Relaxed point defects in Rb2SnPtSe4 (I4/mcm)

Each is one defect in a periodic cell, named by the atoms that it adds and removes. Nearby atoms may have rearranged, and its site needn't be the most stable one. Unless it was free, the lattice is the bulk crystal's, which may come from another functional.

Pt in place of one Se atom (Pt9Rb16Se31Sn8, charge -1, atomic moments summing to 0.7 μB), loosely relaxed in r2SCAN+rVV10:
64
Lattice="-8.0644 -8.0644 0 8.0644 -8.0644 0 0 0 14.2733" pbc="T T T"
Pt 3.937 -8.161 0.042
Pt -4.063 -8.092 0.006
Rb 7.958 -7.961 0.004
Rb -0.17 -7.948 0.017
Rb -3.925 -4.194 0.017
Rb 4.131 -4.143 0.006
Pt 0.05 -3.976 0.001
Pt 1.494 -10.595 1.376
Se -5.315 -6.835 1.742
Se 1.313 -2.719 1.739
Se -1.183 -13.28 1.828
Se 5.213 -9.383 1.783
Se -2.808 -9.343 1.751
Se 2.708 -6.888 1.772
Se -1.192 -5.22 1.762
Sn 0.315 -11.783 3.33
Rb -0.065 -16.033 3.567
Rb -3.944 -12.168 3.565
Sn -4.083 -8.107 3.579
Sn 3.942 -8.149 3.623
Rb -0.048 -8.043 3.581
Rb -4.017 -4.079 3.578
Sn 0.069 -3.965 3.583
Se 1.263 -13.301 5.275
Se -1.211 -10.835 5.264
Se -5.343 -9.369 5.391
Se -2.827 -6.853 5.414
Se 5.206 -6.887 5.441
Se 1.266 -5.282 5.406
Se -1.253 -2.762 5.396
Se 2.699 -9.392 5.451
Pt 0.01 -12.08 7.023
Rb -0.002 -16.054 7.097
Rb -3.965 -12.097 7.097
Pt -4.087 -8.114 7.146
Rb -0.056 -8.093 7.141
Rb -4.062 -4.083 7.141
Pt 0.008 -4.018 7.137
Pt 3.957 -8.138 7.178
Se 1.238 -13.385 8.778
Se -1.301 -10.854 8.767
Se -5.346 -9.376 8.88
Se 2.711 -9.384 8.928
Se -2.826 -6.858 8.897
Se 5.222 -6.874 8.9
Se 1.261 -5.284 8.879
Se -1.26 -2.763 8.87
Sn 0.193 -11.887 10.646
Rb -0.046 -16.06 10.687
Rb -3.967 -12.138 10.687
Rb 3.98 -12.13 10.738
Sn -4.088 -8.125 10.71
Rb -0.04 -8.114 10.739
Sn 3.982 -8.119 10.746
Sn 0.053 -3.967 10.69
Se -1.172 -13.262 12.399
Se -2.812 -9.357 12.542
Se -5.324 -6.843 12.531
Se -1.202 -5.225 12.51
Se 1.304 -2.723 12.536
Se 5.267 -9.357 12.568
Se 2.738 -6.833 12.561
Se 1.444 -10.642 13.038
Pt -0.026 -12.121 14.241

Pt in place of one Rb atom (Pt9Rb15Se32Sn8, charge +1), relaxed in r2SCAN+rVV10:
64
Lattice="-8.0644 -8.0644 0 8.0644 -8.0644 0 0 0 14.2733" pbc="T T T"
Pt 3.973 -8.064 -0.001
Pt -0.939 -1.694 0.001
Se 0.785 -2.769 1.543
Se 5.239 -9.418 1.593
Se -1.305 -13.339 1.716
Se 1.278 -10.887 1.737
Se -5.215 -6.931 1.692
Se -2.638 -9.363 1.779
Se 2.855 -6.732 1.764
Se -1.386 -5.586 1.819
Rb -7.959 -7.999 3.323
Sn -0.067 -12.08 3.549
Rb 3.901 -12.121 3.579
Rb -4.064 -11.958 3.576
Rb 0.184 -8.104 3.601
Sn -3.876 -8.013 3.558
Sn 4.263 -7.857 3.579
Sn -0.286 -4.089 3.583
Se 1.204 -13.315 5.389
Se -1.234 -10.743 5.385
Se -5.188 -9.192 5.396
Se 3.029 -9.148 5.394
Se -2.64 -6.722 5.38
Se 5.512 -6.608 5.393
Se 1.223 -5.094 5.372
Se -1.379 -2.678 5.377
Rb 3.968 -12.122 7.129
Rb -4.005 -11.955 7.133
Pt -0.012 -12.025 7.13
Rb -7.933 -8.066 7.138
Rb 0.13 -7.982 7.13
Pt -3.909 -7.95 7.134
Pt 4.279 -7.882 7.134
Pt -0.068 -3.88 7.124
Se 1.208 -13.308 8.879
Se -1.232 -10.738 8.866
Se -5.183 -9.195 8.869
Se 3.028 -9.158 8.857
Se -2.633 -6.726 8.89
Se 5.508 -6.613 8.889
Se 1.224 -5.089 8.886
Se -1.38 -2.675 8.863
Sn -0.065 -12.066 10.71
Rb 3.905 -12.121 10.681
Rb -4.066 -11.961 10.692
Rb 0.188 -8.104 10.656
Sn -3.865 -8.023 10.709
Sn 4.26 -7.879 10.689
Sn -0.286 -4.076 10.665
Rb -7.959 -7.997 10.949
Se -1.385 -5.58 12.422
Se -1.307 -13.331 12.534
Se 1.28 -10.884 12.531
Se -2.633 -9.366 12.5
Se 2.855 -6.741 12.495
Se -5.207 -6.93 12.564
Se 5.232 -9.426 12.688
Se 0.78 -2.763 12.717
Pt -0.012 -12.109 14.266
Rb -4.059 -11.969 14.269
Rb 0.104 -8.178 14.267
Pt -3.887 -8.145 14.27
Pt -0.174 -4.437 14.26
Rb -4.094 -4.224 14.268

Pt in place of one Sn atom (Pt9Rb16Se32Sn7, charge -2), relaxed in r2SCAN+rVV10:
64
Lattice="-8.0644 -8.0644 0 8.0644 -8.0644 0 0 0 14.2733" pbc="T T T"
Pt 4.032 -8.064 0.047
Pt -0.002 -4.025 0.01
Rb -0.07 -15.879 0.056
Rb 0.065 -8.296 0.057
Se -1.399 -12.913 1.689
Se 1.397 -11.274 1.707
Se -2.831 -9.359 1.685
Se -5.242 -6.769 1.677
Se -1.195 -5.357 1.738
Se 5.337 -9.27 1.79
Se 2.73 -6.858 1.784
Se 1.197 -2.711 1.753
Sn -4.032 -8.059 3.51
Rb 0.001 -15.603 3.566
Rb -4.004 -12.099 3.566
Pt 0.002 -12.14 3.566
Rb 4.007 -12.099 3.563
Rb 0 -8.634 3.566
Sn 4.035 -8.06 3.622
Sn -0.001 -4.042 3.566
Se -5.333 -9.27 5.343
Se -2.729 -6.858 5.35
Se 1.403 -12.914 5.442
Se -1.394 -11.277 5.424
Se 2.834 -9.359 5.448
Se 1.195 -5.356 5.395
Se -1.199 -2.71 5.378
Se 5.243 -6.768 5.455
Rb 0.072 -15.88 7.077
Rb -0.064 -8.298 7.075
Pt -4.032 -8.062 7.088
Pt 0.001 -4.023 7.122
Pt 0.004 -12.085 7.246
Pt 4.031 -8.061 7.181
Rb -3.921 -4.034 7.163
Rb 3.928 -4.029 7.161
Se -5.326 -9.29 8.833
Se -2.738 -6.837 8.838
Se 2.787 -9.339 8.922
Se 5.274 -6.788 8.925
Se 1.202 -5.328 8.876
Se -1.2 -2.71 8.864
Se 1.361 -13.325 8.973
Se -1.367 -10.847 8.968
Rb 0.002 -16.075 10.703
Sn 0.001 -12.079 10.702
Sn -4.03 -8.067 10.66
Rb 0.001 -8.095 10.702
Sn 4.032 -8.067 10.746
Rb -3.973 -4.028 10.702
Sn 0 -4.013 10.703
Rb 3.976 -4.028 10.704
Se -1.358 -13.324 12.433
Se 1.37 -10.846 12.435
Se -2.785 -9.339 12.484
Se -5.271 -6.789 12.481
Se -1.201 -5.33 12.529
Se 1.201 -2.711 12.543
Se 5.329 -9.288 12.574
Se 2.741 -6.837 12.568
Pt -0.001 -12.083 14.158
Pt -4.03 -8.063 14.226
Rb -3.927 -4.029 14.243
Rb 3.922 -4.034 14.243

Pt in place of one Sn atom (Pt9Rb16Se32Sn7, charge -1, atomic moments summing to 0.7 μB), relaxed in r2SCAN+rVV10:
64
Lattice="-8.0644 -8.0644 0 8.0644 -8.0644 0 0 0 14.2733" pbc="T T T"
Rb -0.035 -15.98 0.027
Rb 0.036 -8.205 0.026
Pt 4.032 -8.064 0.049
Pt 0 -4.027 0.011
Se -1.277 -13.052 1.698
Se 1.272 -11.142 1.717
Se -2.804 -9.342 1.688
Se -5.259 -6.782 1.676
Se -1.223 -5.331 1.742
Se 5.319 -9.285 1.794
Se 2.749 -6.839 1.786
Se 1.225 -2.731 1.754
Sn -4.032 -8.058 3.508
Rb 0.001 -15.819 3.566
Rb -3.97 -12.097 3.565
Pt 0.002 -12.128 3.566
Rb 3.972 -12.097 3.567
Rb 0.001 -8.389 3.566
Sn 4.033 -8.058 3.625
Sn 0.001 -4.038 3.566
Se -5.317 -9.285 5.339
Se -2.747 -6.839 5.347
Se 1.28 -13.052 5.434
Se -1.269 -11.143 5.415
Se 2.806 -9.342 5.444
Se 1.224 -5.331 5.39
Se -1.223 -2.731 5.378
Se 5.261 -6.782 5.456
Rb 0.037 -15.981 7.106
Rb -0.034 -8.206 7.105
Pt -4.032 -8.062 7.084
Rb -3.968 -4.037 7.144
Pt 0.001 -4.027 7.121
Rb 3.976 -4.02 7.142
Pt 4.031 -8.065 7.182
Pt 0.004 -12.087 7.265
Se -5.312 -9.299 8.828
Se -2.753 -6.826 8.835
Se 2.786 -9.335 8.92
Se 5.275 -6.795 8.923
Se 1.224 -5.311 8.871
Se -1.22 -2.736 8.861
Se 1.336 -13.347 8.967
Se -1.338 -10.829 8.96
Rb 0.001 -16.11 10.703
Sn 0.001 -12.082 10.703
Sn -4.03 -8.067 10.657
Rb 0.001 -8.068 10.702
Sn 4.032 -8.067 10.748
Rb -3.98 -4.028 10.703
Sn 0.001 -4.019 10.703
Rb 3.981 -4.028 10.702
Se -1.334 -13.347 12.439
Se 1.34 -10.828 12.444
Se -2.784 -9.335 12.486
Se -5.273 -6.795 12.483
Se -1.222 -5.311 12.534
Se 1.222 -2.736 12.544
Se 5.314 -9.298 12.578
Se 2.755 -6.827 12.571
Pt -0.001 -12.086 14.14
Pt -4.029 -8.064 14.223
Rb -3.975 -4.021 14.264
Rb 3.971 -4.037 14.261

Sn in place of one Se atom (Pt8Rb16Se31Sn9, charge -2), relaxed in r2SCAN+rVV10:
64
Lattice="-8.0644 -8.0644 0 8.0644 -8.0644 0 0 0 14.2733" pbc="T T T"
Rb -0.008 -15.967 0.001
Sn 1.417 -10.697 1.539
Se -2.728 -9.275 1.741
Se 5.335 -9.287 1.737
Se 2.793 -6.752 1.728
Se -5.254 -6.727 1.721
Se -1.206 -5.24 1.749
Se 1.304 -2.722 1.721
Se -1.267 -13.342 1.825
Sn 4.019 -8.059 3.539
Rb 0.008 -16.025 3.567
Rb -3.937 -12.069 3.569
Sn 0.132 -11.973 3.578
Sn -4.06 -8.059 3.557
Rb -0.048 -8.047 3.607
Rb -4.01 -4.066 3.617
Sn 0.062 -3.978 3.562
Se -5.317 -9.34 5.397
Se 2.759 -9.329 5.359
Se -2.793 -6.822 5.418
Se 5.264 -6.826 5.397
Se 1.275 -5.28 5.391
Se -1.24 -2.757 5.382
Se 1.193 -13.409 5.492
Se -1.311 -10.903 5.493
Rb -0.001 -16.117 7.145
Rb -4.022 -12.098 7.142
Rb 3.945 -12.135 7.136
Rb -0.041 -8.152 7.136
Pt -4.055 -8.083 7.139
Pt 4.012 -8.083 7.125
Pt -0.001 -4.035 7.121
Pt -0.04 -12.138 7.229
Se 1.258 -13.395 8.949
Se -1.297 -10.844 8.948
Se -5.318 -9.349 8.87
Se 2.772 -9.326 8.887
Se -2.786 -6.821 8.878
Se 5.273 -6.823 8.859
Se 1.241 -5.309 8.867
Se -1.278 -2.79 8.856
Rb 3.981 -12.09 10.707
Sn -4.047 -8.091 10.703
Rb 0.001 -8.119 10.705
Sn 4.048 -8.053 10.712
Sn 0.031 -3.993 10.684
Rb 4.009 -4.034 10.684
Rb -0.004 -0.023 10.688
Sn -0.067 -12.165 10.757
Se -1.461 -13.55 12.315
Se -2.763 -9.341 12.509
Se 5.286 -9.331 12.54
Se -5.297 -6.792 12.499
Se 2.76 -6.808 12.526
Se -1.219 -5.249 12.5
Se 1.291 -2.739 12.526
Se 1.196 -10.901 12.554
Rb -0.063 -7.938 14.218
Rb -3.892 -4.092 14.219
Pt -0.094 -12.166 14.264
Rb -3.893 -12.1 14.272
Pt -4.03 -8.051 14.266
Pt 4.047 -8.041 14.27
Pt 0.039 -3.992 14.262

Sn in place of one Se atom (Pt8Rb16Se31Sn9, charge -1, atomic moments summing to 0.6 μB), relaxed in r2SCAN+rVV10:
64
Lattice="-8.0644 -8.0644 0 8.0644 -8.0644 0 0 0 14.2733" pbc="T T T"
Sn 1.426 -10.673 1.543
Se -2.751 -9.288 1.739
Se 5.316 -9.301 1.738
Se -5.264 -6.77 1.728
Se 2.781 -6.773 1.731
Se -1.21 -5.242 1.747
Se 1.301 -2.729 1.721
Se -1.222 -13.311 1.812
Sn 4.019 -8.064 3.549
Rb -0.008 -16.046 3.566
Rb -3.952 -12.095 3.567
Sn 0.115 -11.989 3.635
Sn -4.038 -8.054 3.563
Rb -0.038 -8.034 3.62
Rb -3.999 -4.059 3.619
Sn 0.059 -3.98 3.562
Se -5.302 -9.324 5.376
Se 2.756 -9.335 5.365
Se -2.787 -6.812 5.413
Se 5.264 -6.826 5.398
Se 1.271 -5.281 5.391
Se -1.246 -2.765 5.383
Se 1.204 -13.426 5.496
Se -1.325 -10.89 5.487
Rb 3.958 -12.118 7.142
Pt -4.048 -8.078 7.134
Rb -0.024 -8.135 7.142
Pt 4.01 -8.084 7.126
Rb 8.049 -8.067 7.147
Pt -0.002 -4.036 7.122
Rb 4.03 -4.042 7.145
Pt -0.032 -12.128 7.216
Se 1.251 -13.387 8.939
Se -1.292 -10.845 8.931
Se -5.307 -9.337 8.868
Se 2.768 -9.328 8.883
Se -2.788 -6.82 8.877
Se 5.269 -6.826 8.859
Se 1.244 -5.304 8.866
Se -1.275 -2.789 8.856
Sn -0.067 -12.158 10.749
Rb 3.99 -12.086 10.697
Sn -4.048 -8.081 10.697
Rb 0.006 -8.108 10.696
Sn 4.039 -8.058 10.708
Sn 0.032 -3.994 10.681
Rb 4.01 -4.042 10.687
Rb -0.016 -0.021 10.687
Se -1.436 -13.525 12.344
Se 1.214 -10.879 12.525
Se -2.778 -9.322 12.527
Se 5.28 -9.33 12.537
Se -5.291 -6.806 12.517
Se 2.757 -6.813 12.526
Se -1.219 -5.249 12.498
Se 1.285 -2.74 12.525
Rb -0.059 -7.922 14.21
Rb -3.886 -4.086 14.211
Rb -0.031 -16.012 14.27
Rb -3.927 -12.124 14.271
Pt -0.048 -12.133 14.269
Pt -4.024 -8.05 14.267
Pt 4.036 -8.05 14.269
Pt 0.035 -3.995 14.261

Sn in place of one Rb atom (Pt8Rb15Se32Sn9, charge +1), relaxed in r2SCAN+rVV10:
64
Lattice="-8.0644 -8.0644 0 8.0644 -8.0644 0 0 0 14.2733" pbc="T T T"
Pt -0.048 -12.05 0.001
Rb -4.182 -11.943 0
Pt -4.045 -8.079 -0.001
Rb -0.045 -8.032 0
Pt 4.182 -8.017 -0.001
Rb -4.018 -4.116 0
Pt -0.053 -4.028 0.002
Se -1.355 -13.272 1.701
Se 1.25 -10.856 1.743
Se -5.345 -6.845 1.71
Se 2.853 -6.803 1.709
Se 1.161 -2.721 1.724
Se -2.768 -9.307 1.753
Se 5.357 -9.334 1.777
Se -1.267 -5.311 1.752
Rb -8.007 -8.08 3.536
Sn 0.048 -12.123 3.599
Rb -0.006 -8.059 3.572
Sn -4.045 -8.038 3.555
Sn 4.059 -8.029 3.605
Rb -4.016 -4.068 3.57
Sn -0.004 -4.034 3.565
Rb 3.977 -3.976 3.577
Se 1.28 -13.398 5.409
Se -1.244 -10.882 5.396
Se -5.281 -9.306 5.392
Se 2.799 -9.314 5.389
Se -2.772 -6.804 5.394
Se 5.321 -6.783 5.41
Se 1.252 -5.293 5.398
Se -1.264 -2.782 5.39
Pt 0.015 -12.138 7.137
Pt -4.025 -8.054 7.136
Rb -0.01 -8.05 7.137
Pt 4.059 -8.053 7.136
Rb -3.993 -4.039 7.136
Pt -0.009 -4.038 7.138
Rb 3.993 -4.02 7.136
Rb 0.007 -0.059 7.135
Se 1.278 -13.397 8.875
Se -1.246 -10.883 8.87
Se -5.279 -9.31 8.871
Se 2.799 -9.318 8.874
Se -2.771 -6.808 8.886
Se 5.32 -6.785 8.872
Se 1.251 -5.288 8.888
Se -1.266 -2.779 8.875
Sn 0.047 -12.114 10.676
Rb -8.009 -8.081 10.734
Rb -0.006 -8.06 10.703
Sn -4.044 -8.049 10.717
Sn 4.057 -8.041 10.666
Rb -4.019 -4.068 10.701
Sn -0.005 -4.019 10.711
Rb 3.974 -3.973 10.697
Se 1.252 -10.855 12.539
Se -2.767 -9.31 12.527
Se 5.354 -9.338 12.503
Se -1.268 -5.304 12.514
Se -1.355 -13.269 12.565
Se -5.344 -6.848 12.553
Se 2.853 -6.805 12.553
Se 1.154 -2.71 12.562
Sn 7.018 -7.577 14.269

Se in place of one Sn atom (Pt16Rb32Se65Sn15, charge +2), relaxed in r2SCAN+rVV10:
128
Lattice="-16.1289 0 0 0 -16.1289 0 -8.0644 -8.0644 14.2733" pbc="T T T"
Rb -8.061 -16.121 0.004
Pt -4.008 -16.103 0.005
Pt -12.122 -8.087 0.004
Rb -8.072 -8.064 0.002
Rb -12.101 -4.036 0.003
Rb -4.029 -4.025 0.002
Pt 0.002 -4.025 -0.001
Se -13.358 -14.864 1.732
Se -5.267 -14.851 1.738
Se -9.318 -13.353 1.739
Se -1.271 -13.301 1.715
Se -6.818 -10.836 1.738
Se -10.865 -9.336 1.749
Se -2.77 -9.323 1.735
Se -13.374 -6.831 1.738
Se -5.283 -6.811 1.726
Se -9.317 -5.287 1.734
Se -1.256 -5.278 1.738
Se -14.869 -2.775 1.739
Se -6.809 -2.778 1.735
Se -10.846 -1.248 1.739
Se -14.977 -10.892 1.774
Se -2.759 -1.233 1.75
Rb -16.128 -16.125 3.57
Sn -12.1 -16.121 3.561
Rb -8.061 -16.125 3.568
Sn -4.031 -16.119 3.575
Se -16.097 -12.189 3.562
Rb -12.089 -12.091 3.571
Sn -8.063 -12.1 3.567
Rb -4.049 -12.092 3.562
Sn -12.102 -8.061 3.577
Rb -8.062 -8.062 3.569
Sn -4.03 -8.062 3.555
Rb -16.128 -8.041 3.567
Sn -16.126 -4.028 3.567
Rb -12.099 -4.034 3.565
Sn -8.063 -4.034 3.567
Rb -4.033 -4.032 3.567
Se -17.264 -10.935 5.326
Se -17.388 -18.905 5.39
Se -9.32 -18.905 5.392
Se -13.369 -17.363 5.392
Se -5.282 -17.376 5.402
Se -18.9 -14.861 5.4
Se -10.862 -14.852 5.393
Se -6.811 -13.352 5.402
Se -14.843 -13.34 5.449
Se -9.311 -10.836 5.391
Se -13.358 -9.321 5.403
Se -5.263 -9.337 5.389
Se -18.885 -6.832 5.391
Se -10.846 -6.809 5.403
Se -14.872 -5.278 5.401
Se -6.811 -5.284 5.406
Pt -16.131 -20.156 7.136
Rb -12.1 -20.156 7.133
Pt -8.066 -20.156 7.137
Pt -20.155 -16.123 7.141
Pt -12.116 -16.107 7.131
Rb -8.066 -16.122 7.132
Pt -16.099 -12.108 7.144
Pt -8.06 -12.092 7.137
Rb -4.056 -12.118 7.142
Pt -20.136 -8.088 7.13
Pt -12.099 -8.066 7.143
Rb -8.057 -8.065 7.133
Rb -16.1 -8.027 7.147
Rb -20.156 -4.037 7.132
Rb -16.153 -16.165 7.152
Rb -12.039 -12.06 7.16
Se -17.381 -10.839 8.844
Se -17.393 -18.909 8.869
Se -9.319 -18.899 8.873
Se -13.359 -17.376 8.87
Se -5.285 -17.384 8.874
Se -18.904 -14.872 8.883
Se -10.848 -14.866 8.871
Se -14.861 -13.355 8.885
Se -6.809 -13.351 8.879
Se -9.305 -10.83 8.872
Se -13.351 -9.32 8.884
Se -5.276 -9.33 8.869
Se -18.896 -6.819 8.87
Se -10.84 -6.809 8.877
Se -14.873 -5.278 8.879
Se -6.809 -5.28 8.884
Rb -20.152 -20.164 10.7
Sn -16.137 -20.156 10.703
Rb -12.108 -20.153 10.695
Sn -8.065 -20.151 10.696
Sn -20.161 -16.134 10.708
Rb -16.138 -16.137 10.712
Sn -12.098 -16.127 10.7
Rb -8.07 -16.116 10.694
Rb -20.165 -12.098 10.711
Sn -16.133 -12.086 10.71
Rb -12.081 -12.087 10.716
Sn -8.058 -12.088 10.705
Sn -20.157 -8.07 10.7
Rb -16.127 -8.054 10.71
Sn -12.09 -8.064 10.71
Rb -8.059 -8.072 10.696
Se -21.417 -22.936 12.521
Se -13.344 -22.93 12.533
Se -17.384 -21.417 12.535
Se -9.331 -21.414 12.532
Se -14.889 -18.895 12.531
Se -18.916 -17.393 12.544
Se -10.841 -17.382 12.53
Se -21.425 -14.881 12.532
Se -13.353 -14.872 12.526
Se -17.386 -13.344 12.528
Se -9.321 -13.337 12.533
Se -22.93 -10.839 12.535
Se -14.878 -10.834 12.529
Se -18.907 -9.317 12.54
Se -10.831 -9.309 12.545
Se -22.941 -18.897 12.551
Rb -12.155 -20.125 14.248
Pt -20.166 -24.187 14.267
Rb -20.139 -20.18 14.266
Pt -16.134 -20.157 14.272
Pt -8.088 -20.158 14.261
Pt -12.093 -16.129 14.265
Rb -8.096 -16.081 14.256
Pt -16.129 -12.093 14.27
Rb -24.172 -8.091 14.261

One Rb vacancy (Pt16Rb31Se64Sn16, charge -1), relaxed in r2SCAN+rVV10:
127
Lattice="-16.1289 0 0 0 -16.1289 0 -8.0644 -8.0644 14.2733" pbc="T T T"
Pt -12.072 -16.11 0.006
Rb -8.063 -16.128 0.006
Rb -12.108 -12.087 0.001
Rb -4.043 -12.108 0.002
Pt -0.017 -12.072 0.004
Rb -16.13 -8.063 0.006
Pt -16.109 -4.054 0.003
Rb -12.086 -4.021 0
Rb -4.021 -4.042 0.001
Pt -4.052 -0.023 0.008
Rb -16.129 -16.129 0.293
Se -13.325 -14.839 1.727
Se -9.317 -13.349 1.736
Se -1.285 -13.324 1.731
Se -6.808 -10.839 1.741
Se -10.839 -9.317 1.748
Se -2.783 -9.317 1.743
Se -13.348 -6.807 1.732
Se -5.293 -6.807 1.736
Se -9.319 -5.293 1.74
Se -14.839 -2.805 1.729
Se -6.808 -2.783 1.737
Se -2.801 -1.288 1.74
Se -5.285 -14.887 1.753
Se -14.884 -10.842 1.756
Se -1.241 -5.286 1.756
Se -10.842 -1.242 1.763
Sn -12.157 -16.124 3.57
Rb -8.061 -16.13 3.571
Sn -3.974 -16.126 3.572
Sn -16.123 -12.157 3.569
Rb -12.104 -12.103 3.568
Sn -8.06 -12.104 3.569
Rb -4.025 -12.104 3.569
Rb -16.128 -8.063 3.57
Sn -12.102 -8.059 3.571
Rb -8.063 -8.065 3.57
Sn -4.034 -8.058 3.57
Sn -16.126 -3.974 3.568
Rb -12.104 -4.026 3.568
Sn -8.061 -4.036 3.569
Rb -4.027 -4.026 3.568
Se -17.417 -18.929 5.399
Se -9.319 -18.913 5.396
Se -13.324 -17.416 5.407
Se -5.286 -17.371 5.383
Se -10.843 -14.884 5.382
Se -18.934 -14.838 5.41
Se -14.839 -13.323 5.413
Se -6.808 -13.348 5.407
Se -17.371 -10.842 5.376
Se -9.319 -10.84 5.391
Se -13.348 -9.318 5.403
Se -5.292 -9.318 5.398
Se -18.912 -6.807 5.403
Se -10.839 -6.807 5.399
Se -14.887 -5.285 5.386
Se -6.808 -5.293 5.403
Rb -16.128 -16.128 6.844
Rb -4.042 -20.15 7.137
Pt -12.074 -16.148 7.134
Rb -8.064 -16.129 7.133
Pt -4.056 -16.11 7.135
Rb -20.149 -12.085 7.139
Pt -16.11 -12.071 7.133
Rb -12.085 -12.107 7.139
Pt -8.066 -12.091 7.143
Rb -16.128 -8.063 7.133
Pt -12.092 -8.064 7.145
Pt -4.037 -8.065 7.144
Pt -16.151 -4.051 7.131
Rb -12.108 -4.044 7.137
Pt -8.064 -4.037 7.142
Rb -8.065 -8.065 7.165
Se -17.391 -18.898 8.861
Se -9.325 -18.907 8.876
Se -13.354 -17.391 8.866
Se -5.298 -17.386 8.884
Se -18.903 -14.871 8.868
Se -10.83 -14.877 8.883
Se -14.871 -13.351 8.871
Se -6.808 -13.346 8.887
Se -17.385 -10.826 8.877
Se -9.319 -10.832 8.884
Se -13.348 -9.325 8.884
Se -5.294 -9.319 8.89
Se -18.908 -6.808 8.883
Se -10.834 -6.814 8.892
Se -14.878 -5.294 8.885
Se -6.814 -5.292 8.895
Rb -16.13 -16.127 10.604
Rb -20.164 -20.159 10.707
Sn -16.139 -20.15 10.692
Rb -12.101 -20.167 10.707
Sn -8.074 -20.158 10.717
Sn -20.154 -16.13 10.696
Sn -12.097 -16.141 10.695
Rb -8.066 -16.127 10.704
Rb -20.157 -12.094 10.707
Sn -16.128 -12.093 10.693
Rb -12.093 -12.102 10.707
Sn -8.064 -12.087 10.717
Sn -20.16 -8.066 10.719
Rb -16.129 -8.062 10.705
Sn -12.089 -8.077 10.72
Rb -8.065 -8.062 10.808
Se -21.417 -22.937 12.541
Se -13.36 -22.944 12.528
Se -17.387 -21.411 12.528
Se -9.324 -21.417 12.545
Se -22.939 -18.891 12.528
Se -14.877 -18.896 12.521
Se -18.898 -17.384 12.529
Se -10.843 -17.39 12.536
Se -21.413 -14.873 12.526
Se -13.358 -14.878 12.517
Se -17.382 -13.356 12.521
Se -9.32 -13.361 12.528
Se -22.935 -10.835 12.544
Se -14.872 -10.841 12.53
Se -18.892 -9.321 12.535
Se -10.834 -9.327 12.552
Rb -16.129 -16.129 14.247
Pt -16.127 -20.156 14.268
Pt -20.156 -16.13 14.27
Pt -12.102 -16.129 14.269
Pt -16.13 -12.101 14.268
